Relaxed structures: Cr(110) on HfO2(001) (baddeleyite structure)

The metal film is strained to fit the substrate, and the learned potential PET-MAD placed it. DFT then relaxed the substrate's upper half and the film's two nearest planes, with the rest of the film rigid.

The substrate's slab alone (24 Hf and 48 O atoms), relaxed in r2SCAN+rVV10:
72
Lattice="0 5.1839 0 -15.2769 0 0 0 0 28.2974" pbc="T T F"
O -13.789 1.514 5.5
O -8.697 1.514 5.5
O -3.605 1.514 5.5
O -11.482 4.166 5.854
O -6.39 4.166 5.854
O -1.298 4.166 5.854
Hf -15.009 0.239 6.414
Hf -9.917 0.239 6.414
Hf -4.824 0.239 6.414
Hf -12.654 2.763 6.657
Hf -7.562 2.763 6.657
Hf -2.47 2.763 6.657
O -11.149 1.546 7.155
O -6.056 1.546 7.155
O -0.964 1.546 7.155
O -14.238 3.871 7.583
O -9.146 3.871 7.583
O -4.054 3.871 7.583
O -13.869 1.202 8.057
O -8.776 1.202 8.057
O -3.684 1.202 8.057
O -11.921 3.508 8.587
O -6.828 3.508 8.587
O -1.736 3.508 8.587
Hf -10.248 2.372 8.974
Hf -5.155 2.372 8.974
Hf -0.063 2.372 8.974
Hf -13.104 4.947 9.362
Hf -8.012 4.947 9.362
Hf -2.92 4.947 9.362
O -11.449 0.927 9.732
O -6.357 0.927 9.732
O -1.264 0.927 9.732
O -14.69 3.844 10.377
O -9.597 3.844 10.377
O -4.505 3.844 10.377
O -14.221 1.32 10.68
O -9.128 1.32 10.68
O -4.036 1.32 10.68
O -12.332 4.243 11.218
O -7.24 4.243 11.218
O -2.148 4.243 11.218
Hf -10.695 0.235 11.625
Hf -5.603 0.235 11.625
Hf -0.511 0.235 11.625
Hf -13.542 2.82 12.008
Hf -8.45 2.82 12.008
Hf -3.358 2.82 12.008
O -11.88 1.668 12.402
O -6.787 1.668 12.402
O -1.695 1.668 12.402
O -15.01 3.987 12.916
O -9.918 3.987 12.916
O -4.825 3.987 12.916
O -14.655 1.32 13.426
O -9.562 1.32 13.426
O -4.47 1.32 13.426
O -12.634 3.656 13.817
O -7.542 3.656 13.817
O -2.449 3.656 13.817
Hf -11.142 2.424 14.332
Hf -6.05 2.424 14.332
Hf -0.957 2.424 14.332
Hf -13.873 4.953 14.572
Hf -8.781 4.953 14.572
Hf -3.688 4.953 14.572
O -12.315 1.029 15.142
O -7.223 1.029 15.142
O -2.131 1.029 15.142
O -15.095 3.678 15.48
O -10.003 3.678 15.48
O -4.911 3.678 15.48

The strained film alone (48 Cr atoms), relaxed in r2SCAN+rVV10:
48
Lattice="0 5.1839 0 -15.2769 0 0 0 0 28.2974" pbc="T T F"
Cr -9.537 0.147 17.751
Cr -1.898 0.147 17.751
Cr -12.083 1.011 17.751
Cr -4.444 1.011 17.751
Cr -14.629 1.875 17.751
Cr -6.991 1.875 17.751
Cr -9.537 2.739 17.751
Cr -1.898 2.739 17.751
Cr -12.083 3.603 17.751
Cr -4.444 3.603 17.751
Cr -14.629 4.467 17.751
Cr -6.991 4.467 17.751
Cr -13.356 0.147 19.806
Cr -5.718 0.147 19.806
Cr -8.264 1.011 19.806
Cr -0.625 1.011 19.806
Cr -10.81 1.875 19.806
Cr -3.172 1.875 19.806
Cr -13.356 2.739 19.806
Cr -5.718 2.739 19.806
Cr -8.264 3.603 19.806
Cr -0.625 3.603 19.806
Cr -10.81 4.467 19.806
Cr -3.172 4.467 19.806
Cr -9.537 0.147 21.871
Cr -1.899 0.147 21.871
Cr -12.083 1.011 21.871
Cr -4.445 1.011 21.871
Cr -14.629 1.875 21.871
Cr -6.991 1.875 21.871
Cr -9.537 2.739 21.871
Cr -1.899 2.739 21.871
Cr -12.083 3.603 21.871
Cr -4.445 3.603 21.871
Cr -14.629 4.467 21.871
Cr -6.991 4.467 21.871
Cr -13.356 0.147 23.954
Cr -5.718 0.147 23.954
Cr -8.264 1.011 23.954
Cr -0.626 1.011 23.954
Cr -10.81 1.875 23.954
Cr -3.172 1.875 23.954
Cr -13.356 2.739 23.954
Cr -5.718 2.739 23.954
Cr -8.264 3.603 23.954
Cr -0.626 3.603 23.954
Cr -10.81 4.467 23.954
Cr -3.172 4.467 23.954
